Relaxed structures from a DFT study of Al(CH3)3 adsorbed on Al/Ni-terminated NiAl(110) precovered with 7.5 CH3 per nm²

They can include metastable forms and reference structures, such as a clean host or a free molecule. Learned potentials proposed many of the starting structures, and made any amorphous part.

A slab (Al33C10H30Ni32), relaxed in rev-vdW-DF2 with the first 32 atoms held:
105
Lattice="9.9787 0 0 -3.3262 9.408 0 0 0 25" pbc="T T F"
Ni 0 0 6
Al 2.495 0 6
Ni 4.989 0 6
Al 7.484 0 6
Al -0.832 2.352 6
Ni 1.663 2.352 6
Al 4.158 2.352 6
Ni 6.652 2.352 6
Ni -1.663 4.704 6
Al 0.832 4.704 6
Ni 3.326 4.704 6
Al 5.821 4.704 6
Al -2.495 7.056 6
Ni 0 7.056 6
Al 2.495 7.056 6
Ni 4.989 7.056 6
Al 0.832 1.176 8.037
Ni 3.326 1.176 8.037
Al 5.821 1.176 8.037
Ni 8.316 1.176 8.037
Ni 0 3.528 8.037
Al 2.495 3.528 8.037
Ni 4.989 3.528 8.037
Al 7.484 3.528 8.037
Al -0.832 5.88 8.037
Ni 1.663 5.88 8.037
Al 4.158 5.88 8.037
Ni 6.653 5.88 8.037
Ni -1.663 8.232 8.037
Al 0.832 8.232 8.037
Ni 3.326 8.232 8.037
Al 5.821 8.232 8.037
Al 4.165 2.336 9.979
Al 0.866 4.698 9.981
Ni 0.018 7.038 10.012
Al -2.477 7.055 9.979
Ni 1.686 9.397 10.012
Al 4.175 9.378 9.981
Ni 0.031 0.012 10.104
Al -0.819 2.343 10.132
Ni 1.662 2.319 10.104
Ni 6.687 2.349 10.117
Ni -1.648 4.673 10.117
Ni 3.377 4.714 10.122
Al 5.85 4.683 10.149
Al 2.521 7.037 10.077
Ni 4.996 7.005 10.122
Al -0.82 9.4 10.069
Al 5.775 1.147 12.021
Ni 8.201 1.066 11.957
Ni 3.339 1.202 11.965
Ni 4.88 3.392 11.968
Al 2.471 3.546 12.028
Ni 0.066 3.673 11.957
Al -0.819 5.933 12.022
Ni 1.616 5.877 11.979
Ni 6.744 6.028 11.968
Ni -1.683 8.212 11.966
Al 5.795 8.249 12.028
Ni 3.313 8.278 11.979
Al 0.843 8.224 12.059
Al 0.819 1.185 12.295
Al 7.502 3.516 12.301
Al 4.205 5.846 12.342
C 4.664 1.956 13.682
C 1.333 4.364 13.677
C -1.953 6.712 13.682
C 4.645 9.049 13.677
H 8.025 0.69 14.036
H 3.7 1.537 14.036
H 0.363 3.964 14.037
H 1.392 5.42 14.025
H -1.881 7.761 14.035
H 3.669 8.642 14.025
H 4.726 3 14.053
H 7.062 6.305 14.052
H 5.431 1.399 14.26
C 7.484 3.528 14.349
H 2.102 3.831 14.274
H -1.172 6.175 14.261
H 5.403 8.502 14.274
C 0.801 1.197 14.356
C 4.212 5.842 14.391
H 0.715 0.147 14.679
H 1.764 1.625 14.679
H 6.643 4.123 14.74
H -0.016 1.777 14.81
H 7.389 2.513 14.766
H 8.409 3.957 14.766
H 4.117 4.828 14.81
H 5.137 6.27 14.809
H 3.37 6.438 14.779
H 0.109 8.727 14.889
C 0.1 8.752 15.995
H 0.058 7.702 16.333
H 1.076 9.16 16.31
Al 1.912 0.41 16.719
H 3.053 2.75 16.711
H 6.748 7.953 16.709
H 9.373 0.072 17.297
C 2.278 2.253 17.32
H 1.38 2.892 17.304
C -3.027 8.851 17.317
H 2.652 2.259 18.359
H -2.909 8.499 18.357

A slab (Al33C10H30Ni32), relaxed in rev-vdW-DF2 with the first 32 atoms held:
105
Lattice="9.9787 0 0 -3.3262 9.408 0 0 0 25" pbc="T T F"
Ni 0 0 6
Al 2.495 0 6
Ni 4.989 0 6
Al 7.484 0 6
Al -0.832 2.352 6
Ni 1.663 2.352 6
Al 4.158 2.352 6
Ni 6.652 2.352 6
Ni -1.663 4.704 6
Al 0.832 4.704 6
Ni 3.326 4.704 6
Al 5.821 4.704 6
Al -2.495 7.056 6
Ni 0 7.056 6
Al 2.495 7.056 6
Ni 4.989 7.056 6
Al 0.832 1.176 8.037
Ni 3.326 1.176 8.037
Al 5.821 1.176 8.037
Ni 8.316 1.176 8.037
Ni 0 3.528 8.037
Al 2.495 3.528 8.037
Ni 4.989 3.528 8.037
Al 7.484 3.528 8.037
Al -0.832 5.88 8.037
Ni 1.663 5.88 8.037
Al 4.158 5.88 8.037
Ni 6.653 5.88 8.037
Ni -1.663 8.232 8.037
Al 0.832 8.232 8.037
Ni 3.326 8.232 8.037
Al 5.821 8.232 8.037
Al 4.163 2.337 9.979
Al 0.865 4.699 9.98
Ni 0.018 7.039 10.012
Al -2.478 7.056 9.979
Ni 1.685 9.397 10.013
Al 4.174 9.378 9.98
Ni 0.03 0.013 10.104
Al -0.821 2.344 10.132
Ni 1.661 2.32 10.103
Ni 6.686 2.349 10.117
Ni -1.649 4.673 10.117
Ni 3.376 4.715 10.122
Al 5.849 4.684 10.149
Al 2.52 7.038 10.077
Ni 4.996 7.006 10.122
Al -0.821 9.401 10.069
Al 5.773 1.148 12.021
Ni 8.199 1.067 11.957
Ni 3.336 1.202 11.966
Ni 4.877 3.393 11.968
Al 2.468 3.548 12.028
Ni 0.064 3.674 11.957
Al -0.821 5.934 12.021
Ni 1.614 5.878 11.979
Ni 6.743 6.03 11.968
Ni -1.684 8.214 11.966
Al 5.794 8.25 12.028
Ni 3.311 8.28 11.98
Al 0.842 8.225 12.06
Al 0.817 1.187 12.295
Al 7.499 3.517 12.301
Al 4.204 5.848 12.341
C 4.658 1.958 13.682
C 1.33 4.365 13.677
C -1.954 6.712 13.681
C 4.64 9.05 13.675
H 8.021 0.69 14.036
H 3.694 1.539 14.036
H 0.359 3.966 14.037
H 1.391 5.42 14.025
H -1.882 7.761 14.032
H 3.664 8.643 14.023
H 4.72 3.002 14.053
H 7.062 6.307 14.052
H 5.426 1.401 14.258
C 7.481 3.53 14.348
H 2.098 3.83 14.272
H -1.173 6.177 14.261
H 5.396 8.5 14.273
C 0.794 1.202 14.356
C 4.208 5.843 14.39
H 0.694 0.149 14.667
H 1.758 1.617 14.691
H 6.64 4.125 14.739
H -0.022 1.786 14.806
H 7.385 2.515 14.766
H 8.406 3.959 14.766
H 4.112 4.828 14.808
H 5.133 6.269 14.81
H 3.367 6.439 14.778
H 0.078 8.72 14.933
C 0.076 8.801 16.036
H 1.008 9.32 16.318
H 0.142 7.77 16.426
H 6.775 7.726 16.529
Al 1.784 0.319 16.729
H 2.726 2.737 16.921
H 5.916 9.175 17.106
C 6.865 8.617 17.173
H 1.026 2.701 17.447
C 1.974 2.139 17.465
H 6.935 8.242 18.209
H 2.305 2.108 18.517

A slab (Al33C10H30Ni32), relaxed in rev-vdW-DF2 with the first 32 atoms held:
105
Lattice="9.9787 0 0 -3.3262 9.408 0 0 0 25" pbc="T T F"
Ni 0 0 6
Al 2.495 0 6
Ni 4.989 0 6
Al 7.484 0 6
Al -0.832 2.352 6
Ni 1.663 2.352 6
Al 4.158 2.352 6
Ni 6.652 2.352 6
Ni -1.663 4.704 6
Al 0.832 4.704 6
Ni 3.326 4.704 6
Al 5.821 4.704 6
Al -2.495 7.056 6
Ni 0 7.056 6
Al 2.495 7.056 6
Ni 4.989 7.056 6
Al 0.832 1.176 8.037
Ni 3.326 1.176 8.037
Al 5.821 1.176 8.037
Ni 8.316 1.176 8.037
Ni 0 3.528 8.037
Al 2.495 3.528 8.037
Ni 4.989 3.528 8.037
Al 7.484 3.528 8.037
Al -0.832 5.88 8.037
Ni 1.663 5.88 8.037
Al 4.158 5.88 8.037
Ni 6.653 5.88 8.037
Ni -1.663 8.232 8.037
Al 0.832 8.232 8.037
Ni 3.326 8.232 8.037
Al 5.821 8.232 8.037
Al 7.471 0.004 10.021
Al 9.153 2.333 9.953
Ni 1.649 2.362 10.05
Ni -1.624 4.718 10.039
Al 0.833 4.698 9.993
Al 5.828 4.731 9.976
Al 7.46 7.051 10.029
Ni 6.622 9.359 10.049
Al 2.497 0.003 10.067
Ni 6.638 2.315 10.07
Al 4.162 2.377 10.067
Ni -0.017 7.099 10.1
Al 2.45 7.059 10.1
Ni 4.949 0.03 10.217
Ni 3.346 4.769 10.179
Ni 4.98 7.042 10.188
Ni 8.346 1.233 11.891
Ni -0.061 3.436 11.901
Al 7.49 3.552 11.935
Ni 5.092 3.679 11.908
Ni 3.348 8.305 11.886
Al 0.832 1.1 12.014
Ni 3.279 1.229 11.99
Ni 1.505 5.712 11.972
Ni 6.639 5.897 11.974
Ni -1.754 8.178 12.003
Al 2.522 3.503 12.089
Al -0.864 5.913 12.1
Al 5.842 1.218 12.338
Al 0.782 8.263 12.343
Al 4.018 5.944 12.367
Al 5.806 8.239 12.386
C -0.433 2.009 13.554
C 6.395 4.342 13.554
H 8.58 1.51 13.802
C 2.923 2.477 13.847
C 0.531 5.313 13.759
H 6.448 5.404 13.887
H 3.074 1.378 13.966
H 5.467 3.932 13.992
H 0.308 1.427 14.138
H -0.497 2.986 14.059
H 7.21 3.848 14.121
H 0.664 4.312 14.179
H -0.402 5.7 14.22
H 1.315 5.949 14.19
H 4.416 8.255 14.234
C 6.133 1.327 14.365
H 2.01 2.68 14.427
H 3.761 2.949 14.37
C 3.761 5.799 14.396
C 0.944 8.301 14.367
Al -2.313 8.049 14.473
C 5.463 8.4 14.544
H 6.937 2.013 14.659
H 3.2 4.893 14.658
H 1.94 8.011 14.728
H 6.396 0.344 14.769
H 3.193 6.649 14.794
H 0.224 7.62 14.838
H 0.743 9.304 14.753
H 5.226 1.659 14.891
H 4.712 5.765 14.944
H 5.502 9.389 15.012
H 5.575 7.641 15.335
H 7.947 5.413 15.366
H 1.336 1.129 15.678
C -2.062 6.458 15.699
C 1.414 0.05 15.855
H -1.14 6.637 16.278
H -0.908 9.276 16.267
H 7.093 6.52 16.435
H -2.631 9.22 16.661

A slab (Al33C10H30Ni32), relaxed in rev-vdW-DF2 with the first 32 atoms held:
105
Lattice="9.9787 0 0 -3.3262 9.408 0 0 0 25" pbc="T T F"
Ni 0 0 6
Al 2.495 0 6
Ni 4.989 0 6
Al 7.484 0 6
Al -0.832 2.352 6
Ni 1.663 2.352 6
Al 4.158 2.352 6
Ni 6.652 2.352 6
Ni -1.663 4.704 6
Al 0.832 4.704 6
Ni 3.326 4.704 6
Al 5.821 4.704 6
Al -2.495 7.056 6
Ni 0 7.056 6
Al 2.495 7.056 6
Ni 4.989 7.056 6
Al 0.832 1.176 8.037
Ni 3.326 1.176 8.037
Al 5.821 1.176 8.037
Ni 8.316 1.176 8.037
Ni 0 3.528 8.037
Al 2.495 3.528 8.037
Ni 4.989 3.528 8.037
Al 7.484 3.528 8.037
Al -0.832 5.88 8.037
Ni 1.663 5.88 8.037
Al 4.158 5.88 8.037
Ni 6.653 5.88 8.037
Ni -1.663 8.232 8.037
Al 0.832 8.232 8.037
Ni 3.326 8.232 8.037
Al 5.821 8.232 8.037
Al 2.515 0.003 9.98
Al -0.812 2.326 9.979
Ni 6.678 2.34 10.012
Al 5.825 4.684 9.98
Al 2.527 7.046 9.979
Ni 1.683 9.388 10.012
Al 4.171 2.343 10.074
Ni 1.699 2.37 10.11
Ni -1.631 4.702 10.119
Al 0.844 4.696 10.135
Ni 3.322 4.665 10.111
Al -2.465 7.035 10.148
Ni 0.013 7.027 10.118
Ni 5.036 7.061 10.115
Al 4.185 9.389 10.073
Ni 6.663 9.362 10.114
Al 0.81 1.196 12.024
Ni 3.308 1.155 11.976
Ni 8.306 1.223 11.972
Ni -0.118 3.423 11.958
Al 7.436 3.498 12.023
Ni 5.003 3.552 11.976
Ni 6.541 5.743 11.967
Al 4.132 5.895 12.027
Ni 1.724 6.026 11.959
Ni 3.279 8.226 11.972
Al 0.844 8.287 12.023
Ni -1.571 8.384 11.966
Al 5.836 1.165 12.057
Al 2.489 3.532 12.342
Al -0.819 5.872 12.303
Al 5.877 8.194 12.298
C -0.345 2.006 13.662
C 6.309 4.28 13.694
C 2.988 6.716 13.666
C -0.275 9.089 13.691
H 3.13 0.731 14.046
H 8.662 1.603 14.022
H -0.288 3.056 14.018
H 5.344 3.858 14.047
H 2.017 6.311 14.022
H 3.039 7.768 14.021
H 6.369 5.323 14.068
H -1.237 8.685 14.065
H 0.424 1.47 14.255
H 7.082 3.727 14.267
H 3.751 6.174 14.262
H 0.506 8.545 14.262
C 2.441 3.566 14.388
C -0.858 5.899 14.35
C 5.843 8.218 14.362
H 4.946 8.83 14.576
H -1.703 6.497 14.727
H 2.349 2.551 14.806
H 3.369 3.991 14.804
H 1.601 4.162 14.778
H -0.957 4.887 14.774
H 0.063 6.33 14.774
H 5.73 7.213 14.791
H 6.739 8.689 14.788
H 6.675 1.232 15.329
H 2.371 9.236 15.816
C 6.494 0.515 16.15
H -0.19 1.578 16.689
H 3.9 6.535 16.821
Al 4.802 8.976 16.773
H 6.07 1.105 16.983
H 0.657 0.106 17.228
C 9.685 0.662 17.294
H 5.578 6.579 17.417
C 4.619 7.122 17.418
H 9.591 0.991 18.343
H 4.249 7.102 18.457

A slab (Al33C10H30Ni32), relaxed in rev-vdW-DF2 with the first 32 atoms held:
105
Lattice="9.9787 0 0 -3.3262 9.408 0 0 0 25" pbc="T T F"
Ni 0 0 6
Al 2.495 0 6
Ni 4.989 0 6
Al 7.484 0 6
Al -0.832 2.352 6
Ni 1.663 2.352 6
Al 4.158 2.352 6
Ni 6.652 2.352 6
Ni -1.663 4.704 6
Al 0.832 4.704 6
Ni 3.326 4.704 6
Al 5.821 4.704 6
Al -2.495 7.056 6
Ni 0 7.056 6
Al 2.495 7.056 6
Ni 4.989 7.056 6
Al 0.832 1.176 8.037
Ni 3.326 1.176 8.037
Al 5.821 1.176 8.037
Ni 8.316 1.176 8.037
Ni 0 3.528 8.037
Al 2.495 3.528 8.037
Ni 4.989 3.528 8.037
Al 7.484 3.528 8.037
Al -0.832 5.88 8.037
Ni 1.663 5.88 8.037
Al 4.158 5.88 8.037
Ni 6.653 5.88 8.037
Ni -1.663 8.232 8.037
Al 0.832 8.232 8.037
Ni 3.326 8.232 8.037
Al 5.821 8.232 8.037
Al 4.144 2.375 9.941
Ni 1.657 2.341 10.044
Al 0.86 4.699 10.038
Al -2.466 7.02 9.978
Al 2.533 7.081 10.043
Al 4.125 9.383 9.988
Al 9.152 2.304 10.066
Ni 6.661 2.404 10.062
Ni -1.629 4.644 10.12
Al 5.852 4.733 10.097
Ni 3.38 4.78 10.071
Ni 0.05 7.058 10.082
Al -0.861 9.389 10.075
Ni 1.596 9.367 10.081
Ni 6.586 9.312 10.188
Ni 5.026 7.078 10.252
Ni 8.195 1.058 11.904
Al 5.79 1.173 11.914
Ni 3.373 1.298 11.882
Ni 4.938 3.45 11.887
Ni -1.698 8.11 11.915
Ni 0.056 3.475 11.978
Al 2.494 3.622 12.001
Al -0.678 5.8 12.045
Ni 1.771 5.978 12.004
Ni 6.753 5.969 11.958
Ni 3.323 8.221 12.014
Al 0.854 1.126 12.085
Al 7.465 3.521 12.312
Al 0.799 8.243 12.349
Al 4.215 5.871 12.407
Al 5.844 8.252 12.529
C 6.813 0.459 13.553
C 3.642 2.645 13.575
C -1.878 6.527 13.589
C 0.422 2.152 13.805
H 3.501 1.601 13.92
H 0.151 3.245 13.851
H 7.115 6.131 13.914
H 3.442 8.826 13.942
H 7.738 0.903 13.956
H 4.624 2.963 13.964
H -1.805 7.54 14.003
H 5.999 0.981 14.098
H 2.905 3.235 14.158
H -1.142 5.928 14.168
H -0.394 1.648 14.328
H 5.323 4.807 14.305
C 0.313 8.679 14.306
H 1.315 2.076 14.441
C 7.352 3.439 14.367
H -0.638 9.229 14.384
C 4.499 5.502 14.507
Al 2.33 6.265 14.461
C 6.134 8.532 14.559
H 6.423 2.967 14.722
H -2.916 9.099 14.722
H 8.174 2.857 14.802
H 7.395 4.429 14.838
H 1.089 9.275 14.807
H 0.183 7.761 14.902
H 4.918 6.358 15.041
H 0.19 4.763 15.134
H 6.26 7.59 15.107
H 5.339 9.084 15.075
H 3.884 4.928 15.229
C 1.185 5 15.534
H 1.666 4.033 15.758
H 3.549 8.347 15.812
C 2.822 7.536 15.938
H 1.919 7.965 16.396
H 1.033 5.502 16.505
H 3.253 6.851 16.693

A slab (Al33C10H30Ni32), relaxed in rev-vdW-DF2 with the first 32 atoms held:
105
Lattice="9.9787 0 0 -3.3262 9.408 0 0 0 25" pbc="T T F"
Ni 0 0 6
Al 2.495 0 6
Ni 4.989 0 6
Al 7.484 0 6
Al -0.832 2.352 6
Ni 1.663 2.352 6
Al 4.158 2.352 6
Ni 6.652 2.352 6
Ni -1.663 4.704 6
Al 0.832 4.704 6
Ni 3.326 4.704 6
Al 5.821 4.704 6
Al -2.495 7.056 6
Ni 0 7.056 6
Al 2.495 7.056 6
Ni 4.989 7.056 6
Al 0.832 1.176 8.037
Ni 3.326 1.176 8.037
Al 5.821 1.176 8.037
Ni 8.316 1.176 8.037
Ni 0 3.528 8.037
Al 2.495 3.528 8.037
Ni 4.989 3.528 8.037
Al 7.484 3.528 8.037
Al -0.832 5.88 8.037
Ni 1.663 5.88 8.037
Al 4.158 5.88 8.037
Ni 6.653 5.88 8.037
Ni -1.663 8.232 8.037
Al 0.832 8.232 8.037
Ni 3.326 8.232 8.037
Al 5.821 8.232 8.037
Al 2.512 0.003 9.979
Al -0.813 2.321 9.978
Ni 6.674 2.339 10.011
Al 5.826 4.686 9.982
Al 2.531 7.048 9.98
Ni 1.681 9.388 10.01
Al 4.169 2.344 10.071
Ni 1.698 2.37 10.109
Ni -1.628 4.704 10.115
Al 0.847 4.697 10.137
Ni 3.325 4.669 10.112
Al -2.465 7.036 10.147
Ni 0.017 7.029 10.115
Ni 5.038 7.064 10.122
Al 4.184 9.387 10.074
Ni 6.658 9.355 10.119
Al 0.807 1.192 12.022
Ni 3.306 1.158 11.972
Ni 8.3 1.218 11.976
Ni -0.12 3.415 11.954
Ni 5.006 3.545 11.973
Al 7.439 3.499 12.011
Ni 6.551 5.745 11.965
Al 4.139 5.894 12.034
Ni 1.734 6.034 11.959
Ni 3.282 8.228 11.979
Al 0.845 8.289 12.022
Ni -1.572 8.382 11.964
Al 5.833 1.163 12.051
Al 2.488 3.533 12.33
Al -0.812 5.874 12.288
Al 5.869 8.197 12.341
C -0.355 1.984 13.661
C 6.343 4.255 13.728
C 2.994 6.726 13.674
C -0.277 9.094 13.681
H 3.112 0.741 14.022
H 8.651 1.571 14.008
H -0.302 3.03 14.026
H 5.374 3.805 14.037
H 2.025 6.326 14.038
H 3.059 7.78 14.027
H 6.393 5.293 14.105
H -1.237 8.682 14.054
H 7.151 3.69 14.246
H 0.408 1.439 14.253
C -0.839 5.903 14.331
H 3.763 6.185 14.263
H 0.509 8.57 14.262
C 2.408 3.576 14.372
C 5.881 8.188 14.391
H 0.065 6.375 14.747
H -1.706 6.462 14.716
H 2.296 2.564 14.793
H 3.34 3.988 14.788
H 1.575 4.188 14.752
H -0.886 4.888 14.753
H 5.782 7.171 14.8
H 6.811 8.607 14.807
H 5.043 8.784 14.786
H 6.037 1.25 15.079
H 4.455 1.658 15.791
C 5.535 1.607 15.999
H 8.835 2.701 16.419
Al 6.298 3.32 16.619
H 4.157 4.826 16.728
H 5.691 0.819 16.756
H 5.638 5.812 16.868
H -1.323 4.361 17.046
C 8.217 3.352 17.058
C 5.176 4.849 17.145
H 8.336 2.969 18.089
H 5.068 4.87 18.244

A slab (Al32C7H21Ni32), relaxed in rev-vdW-DF2 with the first 32 atoms held:
92
Lattice="9.9787 0 0 -3.3262 9.408 0 0 0 25" pbc="T T F"
Ni 0 0 6
Al 2.495 0 6
Ni 4.989 0 6
Al 7.484 0 6
Al -0.832 2.352 6
Ni 1.663 2.352 6
Al 4.158 2.352 6
Ni 6.652 2.352 6
Ni -1.663 4.704 6
Al 0.832 4.704 6
Ni 3.326 4.704 6
Al 5.821 4.704 6
Al -2.495 7.056 6
Ni 0 7.056 6
Al 2.495 7.056 6
Ni 4.989 7.056 6
Al 0.832 1.176 8.037
Ni 3.326 1.176 8.037
Al 5.821 1.176 8.037
Ni 8.316 1.176 8.037
Ni 0 3.528 8.037
Al 2.495 3.528 8.037
Ni 4.989 3.528 8.037
Al 7.484 3.528 8.037
Al -0.832 5.88 8.037
Ni 1.663 5.88 8.037
Al 4.158 5.88 8.037
Ni 6.653 5.88 8.037
Ni -1.663 8.232 8.037
Al 0.832 8.232 8.037
Ni 3.326 8.232 8.037
Al 5.821 8.232 8.037
Al 4.165 2.333 9.979
Al 0.869 4.695 9.98
Ni 0.022 7.037 10.011
Al -2.474 7.057 9.979
Ni 1.689 9.395 10.01
Al 4.179 9.377 9.98
Ni 0.037 0.015 10.109
Al -0.816 2.342 10.136
Ni 1.662 2.313 10.109
Ni 6.689 2.348 10.116
Ni -1.646 4.673 10.117
Ni 3.379 4.712 10.12
Al 5.853 4.682 10.149
Al 2.524 7.036 10.075
Ni 5 7.005 10.121
Al -0.817 9.399 10.072
Al 5.778 1.143 12.018
Ni 8.201 1.063 11.958
Ni 3.342 1.198 11.972
Ni 4.883 3.388 11.965
Al 2.474 3.542 12.025
Ni 0.069 3.675 11.958
Al -0.814 5.933 12.019
Ni 1.622 5.876 11.977
Ni 6.749 6.029 11.966
Ni -1.678 8.211 11.972
Al 5.802 8.248 12.025
Ni 3.317 8.273 11.978
Al 0.849 8.221 12.054
Al 0.829 1.179 12.337
Al 7.503 3.516 12.296
Al 4.211 5.844 12.336
C 4.657 1.934 13.689
C 1.338 4.365 13.671
C -1.929 6.731 13.689
C 4.649 9.049 13.671
H 8.029 0.688 14.033
H 3.69 1.515 14.037
H 0.369 3.965 14.034
H 1.404 5.42 14.017
H -1.855 7.784 14.035
H 3.678 8.635 14.021
H 4.719 2.977 14.06
H 7.088 6.327 14.063
H 5.431 1.379 14.259
C 7.478 3.538 14.343
H 2.108 3.825 14.258
H -1.146 6.189 14.26
H 5.417 8.505 14.257
C 0.783 1.212 14.384
C 4.224 5.835 14.387
H 6.635 4.136 14.726
H 0.694 0.196 14.798
H 1.711 1.639 14.796
H -0.058 1.806 14.775
H 7.38 2.525 14.763
H 8.402 3.967 14.76
H 4.131 4.82 14.802
H 5.151 6.262 14.8
H 3.384 6.431 14.776
